Relaxed structures from a DFT study of interstitial H in amorphous InGaZnO4 (cooled at 270 K/ps)

They can include metastable forms and reference structures, such as a clean host or a free molecule. Learned potentials proposed many of the starting structures, and made any amorphous part.

A periodic cell (Ga24HIn24O96Zn24, charge +1), relaxed in HSE06:
169
Lattice="12.9558 0 0 0 12.9558 0 0 0 12.9558" pbc="T T T"
O 4.559 4.396 0.14
Ga 10.11 5.12 0.349
O 9.413 6.802 0.321
Zn 4.555 12.022 0.263
O 10.494 1.437 0.626
Zn 7.513 3.457 0.674
Ga 1.93 10.565 0.741
Zn 4.389 2.232 0.759
Ga 5.295 5.996 0.893
O 5.957 10.665 0.919
O 0.118 10.623 0.959
Zn 12.04 0.202 1.143
O 7.859 12.865 1.109
O 2.503 1.446 1.169
O 11.68 4.583 1.169
O 9.27 3.8 1.29
O 3.741 6.948 1.291
In 0.414 5.754 1.369
O 9.974 9.834 1.371
O 12.247 7.651 1.454
O 1.779 4.171 1.562
O 4.873 0.37 1.654
Zn 10.05 7.863 1.712
O 6.178 2.62 1.831
Ga 10.889 2.91 1.815
O 12.55 1.886 2.014
O 3.116 10.189 2.028
Zn 9.084 11.582 2.024
Ga 1.289 2.498 2.13
Ga 6.569 0.8 2.221
O 6.197 5.433 2.385
In 11.735 10.308 2.461
O 10.931 12.212 2.485
Zn 3.771 8.317 2.628
Ga 6.097 10.306 2.77
O 5.722 8.542 2.86
Zn 3.296 0.584 2.965
Ga 5.764 3.84 3.231
O 0.997 6.235 3.328
O 7.812 10.802 3.252
O 10.322 7.241 3.46
O 10.423 2.526 3.56
O 4.018 3.891 3.726
Zn 2.704 5.368 3.728
Zn 6.226 6.888 3.733
Zn 10.879 0.688 3.787
In 12.36 7.388 3.829
Ga 3.175 10.74 3.844
O 4.963 11.31 3.844
O 7.225 0.648 3.912
O 1.749 1.984 3.864
O 12.686 9.446 3.962
O 2.122 12.201 3.987
O 4.436 1.372 4.388
O 3.039 9.006 4.392
O 7.05 3.54 4.516
O 4.415 6.516 4.604
Ga 8.382 11.222 4.925
Ga 3.135 2.651 4.955
Ga 7.883 1.95 5.055
O 7.57 6.656 5.056
O 9.553 12.665 5.06
Zn 11.05 3.249 5.174
In 9.368 7.669 5.248
In 5.469 12.803 5.312
O 12.091 0.777 5.403
In 1.204 0.443 5.458
O 2.318 4.385 5.536
O 9.369 9.761 5.465
Ga 4.015 8.056 5.606
In 8.142 4.776 5.822
O 11.546 7.693 5.847
Zn 12.484 9.493 5.853
O 9.264 2.851 5.993
O 12.098 4.384 6.236
Zn 3.976 5.374 6.208
O 7.088 11.571 6.201
O 5.297 9.183 6.35
Ga 10.887 12.712 6.349
O 6.781 1.353 6.502
O 2.546 1.631 6.482
O 9.713 5.935 6.581
O 4.098 12.083 6.708
Ga 0.939 4.562 6.765
O 11.495 11.043 6.769
O 3.16 7.034 6.853
Ga 11.557 6.181 7.017
O 0.96 9.469 7.105
O 0.419 6.261 7.366
Ga 6.633 8.453 7.388
O 7.184 4.302 7.548
O 8.44 8.259 7.48
In 9.827 9.877 7.524
O 0.918 12.555 7.552
O 9.891 0.51 7.736
In 7.784 12.816 7.668
O 4.614 4.413 7.758
In 5.885 2.705 7.869
In 4.506 10.507 7.928
Zn 10.385 2.419 7.971
O 5.746 6.993 7.977
In 1.694 7.806 8.005
In 3.062 0.361 8.192
O 1.708 3.874 8.259
Zn 8.967 6.556 8.4
In 12.939 10.7 8.425
O 12.233 2.176 8.703
Ga 6.251 5.394 8.725
O 11.366 9.23 8.711
O 4.811 1.287 8.826
Ga 0.043 0.563 8.887
O 10.883 6.498 8.917
O 3.279 9.041 8.908
O 8.77 11.099 8.85
O 6.183 9.453 8.984
O 9.754 3.797 9.079
In 3.202 4.917 9.229
O 3.708 11.694 9.45
O 7.7 0.696 9.501
O 11.776 12.279 9.587
O 7.746 5.944 9.72
In 4.781 7.862 9.73
O 2.09 6.676 9.768
O 1.622 0.946 9.859
Ga 10.925 4.926 9.939
In 9.698 12.778 9.9
In 0.883 3.047 9.971
O 6.343 3.252 9.982
Zn 7.851 9.728 9.997
O 4.928 5.794 10.146
Ga 10.964 8.252 10.177
O 12.683 4.76 10.344
O 0.84 10.48 10.276
In 5.913 1.136 10.623
O 9.151 8.245 10.6
In 8.406 3.403 10.666
In 2.833 10.312 10.705
Ga 0.684 6.22 10.848
O 2.739 3.79 10.894
O 10.045 1.589 10.993
O 12.313 7.436 11.153
H 3.653 2.5 11.316
Zn 12.41 11.386 11.303
Zn 5.551 4.404 11.42
O 9.938 4.84 11.482
O 4.282 8.821 11.543
O 11.256 9.797 11.59
In 8.06 6.635 11.685
O 4.05 1.714 11.791
O 5.837 12.398 11.773
Zn 11.746 1.735 11.884
O 9.049 12.113 11.914
O 0.518 2.483 11.952
O 7.581 9.908 11.956
In 1.828 0.808 12.11
O 7.586 1.987 12.149
O 7.34 4.684 12.155
Zn 9.515 9.913 12.353
O 12.793 12.911 12.364
O 1.517 6.164 12.519
O 1.794 9.127 12.508
O 2.737 11.782 12.512
Ga 9.035 0.944 12.588
Zn 2.997 7.634 12.621
Ga 7.244 11.645 12.607
Zn 2.585 4.407 12.73
O 6.277 7.149 12.747
In 12.705 8.762 12.716
Zn 5.9 9.02 12.775

A periodic cell (Ga24HIn24O96Zn24, charge +1), relaxed in r2SCAN:
169
Lattice="12.9558 0 0 0 12.9558 0 0 0 12.9558" pbc="T T T"
O 4.569 4.423 0.161
O 9.499 6.814 0.318
Ga 10.177 5.12 0.354
Zn 4.604 11.913 0.376
O 10.526 1.358 0.617
Zn 4.465 2.189 0.672
Zn 7.585 3.482 0.768
Ga 1.949 10.771 0.844
O 11.799 4.533 1.035
Ga 5.274 6.021 0.963
O 6.009 10.587 0.957
O 7.874 12.797 1.095
O 2.532 1.482 1.229
Zn 12.332 0.116 1.265
O 3.693 6.964 1.335
O 9.354 3.839 1.369
O 1.734 4.195 1.416
In 0.443 5.825 1.444
O 9.771 9.707 1.398
O 12.265 7.76 1.494
O 0.441 11.417 1.56
O 4.898 0.332 1.679
O 6.18 2.603 1.81
Ga 10.911 2.838 1.805
Zn 9.912 7.819 1.843
O 12.599 1.918 1.966
In 11.779 10.212 2.005
O 3.248 10.297 2.026
Zn 9.065 11.474 2.041
Ga 1.328 2.567 2.15
Ga 6.605 0.781 2.179
O 6.197 5.418 2.427
O 10.865 12.12 2.422
Zn 3.735 8.378 2.632
Ga 6.093 10.28 2.819
O 5.67 8.529 2.929
Zn 3.348 0.643 2.957
Ga 5.749 3.787 3.237
O 7.799 10.764 3.306
O 1.038 6.288 3.395
O 10.319 7.085 3.498
O 10.413 2.408 3.552
O 3.983 3.963 3.639
Zn 10.791 0.543 3.712
Zn 6.192 6.884 3.767
In 12.358 7.475 3.839
O 12.454 9.54 3.834
Ga 3.197 10.812 3.85
O 7.235 0.61 3.88
O 1.688 2.14 3.909
Zn 2.803 5.551 3.866
O 4.998 11.333 3.908
O 2.226 12.321 4.061
O 4.462 1.496 4.36
O 7.134 3.436 4.435
O 3.008 9.073 4.397
O 4.411 6.57 4.694
Ga 3.157 2.77 4.937
Ga 8.036 1.853 5.019
O 7.57 6.647 5.023
Ga 8.362 11.221 4.961
O 9.454 12.761 5.122
Zn 11.198 3.058 5.168
In 9.361 7.675 5.264
In 5.521 12.909 5.266
In 1.129 0.564 5.388
O 11.997 0.877 5.424
O 9.4 9.792 5.493
O 2.444 4.497 5.607
Ga 4.029 8.17 5.628
In 8.168 4.737 5.666
Zn 12.345 9.687 5.71
O 11.558 7.749 5.872
O 9.36 2.802 6.015
O 12.207 4.319 6.168
O 7.055 11.558 6.217
O 2.487 1.727 6.416
Zn 4.058 5.521 6.41
O 9.793 5.83 6.414
O 5.368 9.203 6.366
Ga 10.803 12.797 6.404
O 6.874 1.378 6.474
Ga 1.023 4.561 6.779
O 11.442 11.143 6.829
O 4.275 12.308 6.84
Ga 11.588 6.114 6.872
O 3.162 7.189 6.914
O 0.85 9.547 6.969
O 0.402 6.223 7.412
O 8.455 8.144 7.453
Ga 6.624 8.414 7.508
O 7.423 4.574 7.575
In 9.786 9.84 7.554
O 0.957 12.63 7.583
O 4.845 4.343 7.665
In 7.722 12.751 7.735
O 9.798 0.521 7.851
Zn 10.26 2.475 7.89
In 1.565 7.907 7.924
In 4.727 10.651 7.94
In 6.236 2.673 8.005
In 2.998 0.539 8.094
O 5.627 7.009 8.105
Zn 8.822 6.173 8.192
O 1.764 3.785 8.25
In 0.009 10.723 8.423
O 12.11 2.152 8.665
O 10.743 6.428 8.791
O 11.351 9.312 8.781
O 3.324 9.363 8.829
Ga 0.024 0.587 8.916
O 4.345 1.971 8.935
Ga 6.263 5.404 8.869
O 6.333 9.643 8.908
O 8.769 11.141 8.902
O 9.669 3.797 9.095
O 6.998 0.919 9.267
In 3.561 3.976 9.286
In 4.235 7.612 9.63
O 3.933 12.072 9.554
O 11.878 12.235 9.676
O 7.707 6.267 9.771
O 2.127 7.099 9.762
O 1.535 1.129 9.919
In 0.676 3.129 9.881
O 6.482 3.622 9.9
Ga 10.852 4.922 9.922
Ga 10.963 7.945 9.893
In 9.842 12.656 9.936
Zn 7.864 9.707 10.059
O 12.614 4.857 10.227
O 4.748 5.602 10.163
O 0.973 10.546 10.249
In 5.226 0.686 10.459
Ga 0.967 6.074 10.726
In 2.982 10.467 10.686
In 8.418 3.323 10.788
O 9.403 8.406 10.779
O 9.977 1.513 10.94
O 2.206 4.393 10.883
O 12.404 7.393 10.864
Zn 12.651 11.383 11.429
Zn 5.638 4.448 11.508
O 9.955 4.792 11.502
O 4.21 8.805 11.487
O 3.95 1.715 11.815
In 8.054 6.694 11.756
O 5.827 12.218 11.802
Zn 11.648 1.546 11.921
O 9.028 12.07 11.858
O 0.273 2.666 11.991
O 7.6 9.787 11.977
In 2.005 0.891 12.114
O 0.014 0.103 12.302
O 7.66 2.036 12.295
O 7.394 4.725 12.256
Zn 9.675 9.667 12.353
H 0.09 3.448 12.538
In 12.853 8.414 12.54
O 11.623 10.101 12.451
O 2.83 11.811 12.478
O 1.388 6.462 12.554
Ga 7.291 11.529 12.605
Ga 9.002 0.862 12.653
Zn 2.683 4.529 12.733
Zn 2.981 7.795 12.703
Zn 5.852 9.011 12.702
O 1.737 9.291 12.733
O 6.245 7.154 12.81

A periodic cell (Ga24HIn24O96Zn24, charge +1), relaxed in HSE06:
169
Lattice="12.9558 0 0 0 12.9558 0 0 0 12.9558" pbc="T T T"
O 4.562 4.444 0.155
O 9.491 6.794 0.314
Ga 10.173 5.105 0.352
Zn 4.606 11.931 0.373
O 10.535 1.362 0.599
Zn 4.463 2.171 0.668
Zn 7.598 3.478 0.763
Ga 1.944 10.755 0.846
O 11.795 4.528 1.03
Ga 5.267 6.037 0.954
O 6.005 10.597 0.958
O 7.873 12.809 1.088
O 2.536 1.473 1.216
Zn 12.336 0.114 1.254
O 3.705 6.992 1.333
O 9.362 3.832 1.376
O 1.727 4.187 1.408
In 0.435 5.806 1.432
O 9.803 9.717 1.406
O 12.258 7.723 1.486
O 0.428 11.396 1.545
O 4.909 0.341 1.687
O 6.183 2.613 1.812
Ga 10.926 2.833 1.792
Zn 9.922 7.817 1.821
O 12.612 1.915 1.941
O 3.235 10.3 2.04
Zn 9.069 11.492 2.04
Ga 1.335 2.557 2.134
In 11.772 10.237 2.05
Ga 6.613 0.794 2.183
O 6.175 5.437 2.423
O 10.871 12.136 2.421
Zn 3.755 8.396 2.641
Ga 6.1 10.296 2.818
O 5.683 8.55 2.95
Zn 3.347 0.641 2.965
Ga 5.739 3.809 3.224
O 7.804 10.783 3.308
O 1.014 6.273 3.38
O 10.454 2.415 3.538
O 10.316 7.105 3.492
Zn 10.789 0.547 3.734
O 3.981 3.956 3.652
Zn 6.193 6.892 3.771
In 12.347 7.463 3.817
O 12.458 9.518 3.838
O 7.244 0.648 3.885
O 1.7 2.118 3.889
Zn 2.786 5.54 3.866
Ga 3.206 10.812 3.859
O 5.002 11.343 3.909
O 2.224 12.309 4.071
O 4.457 1.48 4.378
O 7.102 3.488 4.449
O 3.026 9.081 4.418
O 4.402 6.573 4.696
Ga 3.15 2.755 4.929
Ga 7.973 1.912 5.029
O 7.584 6.654 5.018
Ga 8.373 11.204 4.967
O 9.495 12.701 5.115
Zn 11.166 3.093 5.157
In 9.369 7.667 5.257
In 5.525 12.906 5.272
In 1.132 0.553 5.38
O 12.016 0.834 5.431
O 9.376 9.763 5.522
O 2.427 4.483 5.602
Ga 4.039 8.166 5.639
In 8.149 4.763 5.693
Zn 12.358 9.655 5.721
O 11.565 7.728 5.851
O 9.333 2.82 5.996
O 12.193 4.324 6.172
O 7.07 11.592 6.208
O 2.475 1.713 6.407
Zn 4.036 5.502 6.395
O 9.787 5.845 6.42
O 5.368 9.197 6.386
Ga 10.818 12.762 6.403
O 6.856 1.402 6.485
Ga 1.009 4.553 6.775
O 11.448 11.11 6.839
O 4.288 12.306 6.848
Ga 11.584 6.114 6.871
O 3.185 7.185 6.933
O 0.85 9.522 6.996
O 0.4 6.218 7.396
O 8.448 8.151 7.49
Ga 6.625 8.443 7.543
O 7.409 4.588 7.586
In 9.791 9.826 7.568
O 0.973 12.616 7.59
O 4.842 4.354 7.671
In 7.733 12.768 7.727
O 9.806 0.513 7.835
Zn 10.27 2.457 7.911
In 1.568 7.879 7.91
In 4.719 10.652 7.941
In 6.216 2.677 8.02
In 3.001 0.536 8.078
O 1.759 3.784 8.24
Zn 8.819 6.204 8.207
O 5.649 7.049 8.185
In 0.013 10.708 8.429
O 12.129 2.137 8.665
O 10.743 6.426 8.804
O 11.351 9.297 8.79
O 3.344 9.361 8.839
Ga 0.045 0.577 8.914
O 4.325 1.977 8.93
Ga 6.26 5.411 8.885
O 6.359 9.72 8.888
O 8.795 11.157 8.889
O 9.674 3.781 9.106
O 6.951 0.905 9.238
In 3.55 3.978 9.271
O 3.919 12.074 9.547
In 4.203 7.6 9.645
O 11.892 12.228 9.662
O 7.724 6.224 9.804
O 2.103 7.102 9.757
O 1.54 1.134 9.917
In 0.681 3.129 9.87
O 6.478 3.62 9.901
Ga 10.853 4.915 9.924
Ga 10.957 7.942 9.912
In 9.868 12.643 9.926
Zn 7.869 9.748 10.064
O 12.618 4.854 10.2
O 4.73 5.593 10.158
O 0.99 10.55 10.239
In 5.205 0.67 10.439
Ga 0.954 6.07 10.73
In 2.987 10.471 10.671
In 8.41 3.359 10.785
O 9.395 8.411 10.787
O 9.998 1.482 10.921
O 2.205 4.386 10.863
O 12.385 7.378 10.897
Zn 12.667 11.378 11.423
Zn 5.639 4.464 11.509
O 9.971 4.763 11.506
O 4.189 8.807 11.485
O 3.952 1.679 11.814
In 8.046 6.699 11.769
O 9.022 12.075 11.846
O 5.825 12.235 11.8
Zn 11.663 1.539 11.913
O 0.278 2.666 11.968
O 7.597 9.814 11.98
In 2.013 0.877 12.105
O 0.036 0.099 12.294
O 7.7 2.056 12.278
O 7.396 4.734 12.261
Zn 9.673 9.694 12.351
O 11.614 10.098 12.413
H 0.098 3.434 12.528
O 2.828 11.787 12.478
Ga 9.023 0.868 12.622
O 1.398 6.428 12.552
In 12.818 8.418 12.558
Ga 7.284 11.552 12.604
Zn 2.676 4.547 12.721
Zn 2.956 7.798 12.709
Zn 5.849 9.025 12.688
O 6.248 7.167 12.806
O 1.698 9.27 12.763

A periodic cell (Ga24HIn24O96Zn24, charge +1), relaxed in r2SCAN:
169
Lattice="12.9558 0 0 0 12.9558 0 0 0 12.9558" pbc="T T T"
O 4.468 4.374 0.132
Ga 10.198 5.109 0.413
Zn 4.581 11.887 0.381
O 9.337 6.714 0.488
O 10.597 1.2 0.688
Zn 4.441 2.209 0.666
Zn 7.59 3.397 0.728
Ga 1.889 10.789 0.766
Ga 5.283 5.943 0.851
O 5.96 10.512 1.004
O 7.904 12.728 1.123
O 9.413 3.653 1.194
O 2.549 1.614 1.266
O 11.739 4.703 1.349
O 3.781 6.994 1.272
Zn 12.28 12.942 1.284
O 12.22 7.902 1.41
O 9.958 9.747 1.381
O 0.374 11.254 1.595
O 4.874 0.294 1.694
O 1.7 4.369 1.658
In 0.384 6.039 1.701
O 6.195 2.539 1.786
Ga 10.976 2.805 1.823
Zn 10.075 7.825 1.763
O 12.627 1.86 1.961
O 3.182 10.295 1.977
Zn 9.149 11.419 2.077
Ga 6.596 0.709 2.174
Ga 1.29 2.649 2.179
O 6.195 5.352 2.337
In 11.895 10.002 2.333
Zn 3.703 8.426 2.502
O 10.94 11.974 2.675
Zn 3.32 0.728 2.942
Ga 6.066 10.293 2.863
Ga 5.817 3.727 3.219
O 5.515 8.596 3.279
O 7.786 10.752 3.306
O 1.469 6.643 3.428
O 10.455 2.431 3.574
Zn 6.215 6.809 3.637
O 10.373 7.44 3.606
Zn 10.845 0.573 3.733
O 4.068 3.909 3.67
Zn 2.964 5.473 3.718
H 11.246 7.815 3.832
Ga 3.145 10.896 3.765
O 7.155 0.549 3.901
O 4.939 11.338 3.929
O 1.642 2.21 3.953
O 2.142 12.37 3.992
O 12.629 9.133 4.073
O 4.379 1.473 4.42
O 7.21 3.344 4.383
O 2.933 9.137 4.366
O 4.545 6.529 4.713
O 7.629 6.523 4.83
Ga 3.128 2.798 4.99
In 1.189 7.952 5.04
Ga 8.275 11.306 4.968
Ga 8.072 1.74 5.053
Zn 11.192 3.094 5.219
O 9.341 12.894 5.166
In 9.189 7.726 5.346
In 5.465 12.917 5.303
In 1.104 0.605 5.391
Ga 4.255 8.242 5.389
O 11.955 0.908 5.466
O 9.309 9.892 5.511
O 2.445 4.549 5.589
In 8.178 4.662 5.644
Zn 11.868 9.679 5.691
O 9.362 2.774 6.054
O 12.137 4.379 6.255
O 6.977 11.581 6.252
Zn 4.012 5.642 6.421
O 9.738 5.798 6.416
O 2.873 7.415 6.433
O 11.018 8.068 6.418
O 5.388 9.24 6.395
Ga 10.725 12.862 6.435
O 6.848 1.369 6.495
O 2.424 1.787 6.475
Ga 0.968 4.661 6.701
O 0.737 9.377 6.803
O 11.339 11.184 6.809
O 4.185 12.264 6.838
Ga 11.482 6.277 6.901
O 0.413 6.533 6.861
O 8.305 8.101 7.429
O 7.35 4.57 7.531
O 0.923 12.58 7.453
Ga 6.51 8.343 7.592
In 9.742 9.721 7.583
O 4.751 4.36 7.65
In 7.696 12.739 7.785
O 9.745 0.536 7.911
Zn 10.264 2.511 7.913
In 6.167 2.66 8.003
O 5.391 6.95 8.005
In 4.713 10.644 7.972
In 2.979 0.537 8.1
In 1.688 8.014 8.055
Zn 8.79 6.107 8.201
O 1.619 4.065 8.297
In 12.926 10.72 8.265
O 12.118 2.18 8.574
Ga 0.032 0.613 8.781
Ga 6.183 5.381 8.829
O 10.746 6.458 8.798
O 3.329 9.287 8.832
O 4.302 1.994 8.947
O 11.292 9.46 8.915
O 8.714 11.097 8.919
O 6.212 9.493 9.045
O 9.645 3.824 9.143
O 6.93 0.91 9.285
In 3.466 4.019 9.267
O 3.958 12.018 9.556
O 11.913 12.267 9.559
O 1.576 1.093 9.738
O 7.579 6.336 9.701
O 2.186 6.978 9.736
In 4.32 7.616 9.781
In 0.642 3.106 9.925
O 6.48 3.611 9.874
Ga 10.978 8.007 9.934
In 9.892 12.604 9.945
Ga 10.84 4.965 9.954
Zn 7.847 9.655 10.089
O 1.006 10.51 10.052
O 4.747 5.581 10.18
O 12.587 4.85 10.25
In 5.196 0.662 10.481
In 2.954 10.475 10.703
In 8.406 3.281 10.794
Ga 0.972 6.027 10.785
O 12.481 7.397 10.777
O 9.351 8.298 10.793
O 2.198 4.419 10.934
O 10.08 1.473 10.99
Zn 12.667 11.367 11.25
Zn 5.565 4.334 11.482
O 9.894 4.954 11.52
O 4.199 8.825 11.534
In 8.091 6.603 11.72
O 3.942 1.671 11.823
O 9.037 12.042 11.846
O 5.817 12.18 11.828
O 0.455 2.527 11.93
Zn 11.791 1.551 11.99
O 7.62 9.793 12.024
O 11.529 10.007 11.96
In 1.929 0.98 12.11
O 7.33 4.651 12.233
O 7.703 1.947 12.266
Zn 9.667 9.735 12.323
O 0.033 12.889 12.35
In 12.808 8.476 12.459
O 2.804 11.848 12.47
Ga 9.097 0.829 12.639
O 1.344 6.475 12.628
O 1.722 9.333 12.604
Ga 7.3 11.538 12.625
O 6.259 7.117 12.745
Zn 2.912 7.776 12.694
Zn 5.881 8.978 12.708
Zn 2.49 4.516 12.843

A periodic cell (Ga24HIn24O96Zn24, charge +1), relaxed in HSE06:
169
Lattice="12.9558 0 0 0 12.9558 0 0 0 12.9558" pbc="T T T"
O 4.467 4.389 0.136
Ga 10.201 5.115 0.418
Zn 4.592 11.922 0.362
O 9.343 6.719 0.489
O 10.608 1.211 0.674
Zn 4.444 2.197 0.663
Zn 7.614 3.397 0.724
Ga 1.899 10.768 0.77
Ga 5.285 5.957 0.855
O 5.954 10.536 0.993
O 7.907 12.742 1.117
O 9.427 3.67 1.214
O 2.554 1.61 1.256
O 11.747 4.717 1.341
O 3.785 7.003 1.269
Zn 12.293 12.939 1.283
O 12.231 7.903 1.414
O 9.987 9.758 1.383
O 0.371 11.229 1.575
O 4.885 0.309 1.697
O 1.705 4.371 1.672
In 0.383 6.036 1.697
O 6.211 2.55 1.786
Ga 10.987 2.804 1.814
Zn 10.08 7.835 1.765
O 12.64 1.869 1.927
O 3.165 10.271 1.997
Zn 9.164 11.434 2.075
Ga 6.608 0.719 2.176
Ga 1.3 2.644 2.166
O 6.179 5.368 2.347
In 11.904 10.01 2.354
Zn 3.745 8.424 2.517
O 10.96 11.982 2.67
Ga 6.081 10.308 2.847
Zn 3.314 0.716 2.947
Ga 5.826 3.74 3.213
O 5.563 8.602 3.225
O 7.794 10.78 3.304
O 1.446 6.625 3.434
O 10.492 2.434 3.564
O 10.354 7.465 3.615
O 4.086 3.902 3.705
Zn 2.938 5.438 3.69
Zn 6.222 6.823 3.654
Zn 10.844 0.571 3.753
H 11.23 7.82 3.84
Ga 3.156 10.877 3.775
O 7.154 0.576 3.906
O 1.655 2.172 3.93
O 4.945 11.333 3.925
O 2.144 12.342 4.003
O 12.632 9.131 4.08
O 4.369 1.447 4.434
O 7.204 3.373 4.395
O 2.946 9.125 4.393
O 4.536 6.546 4.713
O 7.632 6.524 4.85
Ga 3.118 2.771 4.981
In 1.193 7.943 5.025
Ga 8.278 11.303 4.973
Ga 8.041 1.768 5.065
Zn 11.166 3.126 5.21
O 9.353 12.873 5.162
In 5.467 12.909 5.304
In 1.104 0.577 5.383
In 9.181 7.724 5.358
Ga 4.229 8.222 5.445
O 11.97 0.863 5.467
O 9.274 9.875 5.536
O 2.413 4.521 5.57
In 8.16 4.673 5.675
Zn 11.887 9.649 5.717
O 9.351 2.779 6.047
O 6.985 11.61 6.248
O 12.124 4.395 6.253
Zn 3.983 5.586 6.369
O 9.723 5.8 6.435
O 2.85 7.382 6.442
O 11.002 8.055 6.416
O 5.369 9.235 6.414
Ga 10.727 12.838 6.43
O 6.837 1.386 6.503
O 2.407 1.765 6.46
Ga 0.951 4.668 6.697
O 0.739 9.365 6.812
O 11.337 11.163 6.815
Ga 11.47 6.274 6.911
O 0.399 6.535 6.856
O 4.202 12.271 6.854
O 0.928 12.558 7.444
O 7.329 4.56 7.544
O 8.299 8.11 7.456
Ga 6.51 8.381 7.621
In 9.745 9.716 7.588
O 4.74 4.379 7.652
In 7.7 12.752 7.781
O 9.747 0.527 7.9
Zn 10.266 2.495 7.936
In 6.149 2.665 8.012
In 1.677 8.002 8.046
In 4.693 10.648 7.98
In 2.977 0.541 8.085
O 5.415 6.989 8.072
Zn 8.787 6.15 8.216
O 1.617 4.067 8.282
In 12.928 10.712 8.266
O 12.134 2.167 8.559
Ga 0.046 0.604 8.762
Ga 6.177 5.389 8.838
O 10.747 6.458 8.813
O 3.327 9.273 8.825
O 4.282 2.005 8.936
O 11.303 9.431 8.899
O 8.742 11.114 8.907
O 6.237 9.585 9.018
O 9.653 3.805 9.171
O 6.878 0.898 9.253
In 3.455 4.02 9.254
O 11.931 12.257 9.542
O 3.937 12.011 9.556
O 1.583 1.094 9.709
O 7.596 6.287 9.733
O 2.14 6.994 9.741
In 4.267 7.593 9.787
In 0.646 3.1 9.903
O 6.458 3.611 9.877
In 9.921 12.588 9.932
Ga 10.838 4.966 9.966
Ga 10.971 8.011 9.956
O 1.014 10.496 10.041
Zn 7.847 9.71 10.095
O 12.586 4.835 10.235
O 4.721 5.575 10.172
In 5.17 0.649 10.456
In 2.949 10.468 10.694
In 8.378 3.348 10.789
Ga 0.953 6.014 10.796
O 12.435 7.362 10.837
O 9.338 8.307 10.796
O 2.194 4.419 10.916
O 10.134 1.425 10.968
Zn 12.682 11.361 11.242
Zn 5.559 4.363 11.486
O 9.896 4.957 11.53
O 4.183 8.819 11.517
In 8.089 6.618 11.738
O 3.941 1.638 11.821
O 9.037 12.049 11.834
O 5.831 12.214 11.82
O 0.48 2.507 11.893
O 11.525 9.998 11.918
Zn 11.821 1.529 11.986
O 7.617 9.822 12.026
In 1.939 0.974 12.105
O 7.765 1.983 12.242
O 7.322 4.669 12.244
Zn 9.667 9.752 12.326
O 0.067 12.875 12.351
In 12.787 8.487 12.472
O 2.812 11.818 12.471
Ga 9.135 0.841 12.594
O 1.353 6.445 12.632
O 1.7 9.317 12.612
Ga 7.302 11.566 12.624
O 6.261 7.13 12.748
Zn 2.898 7.776 12.702
Zn 5.881 8.993 12.699
Zn 2.494 4.538 12.838
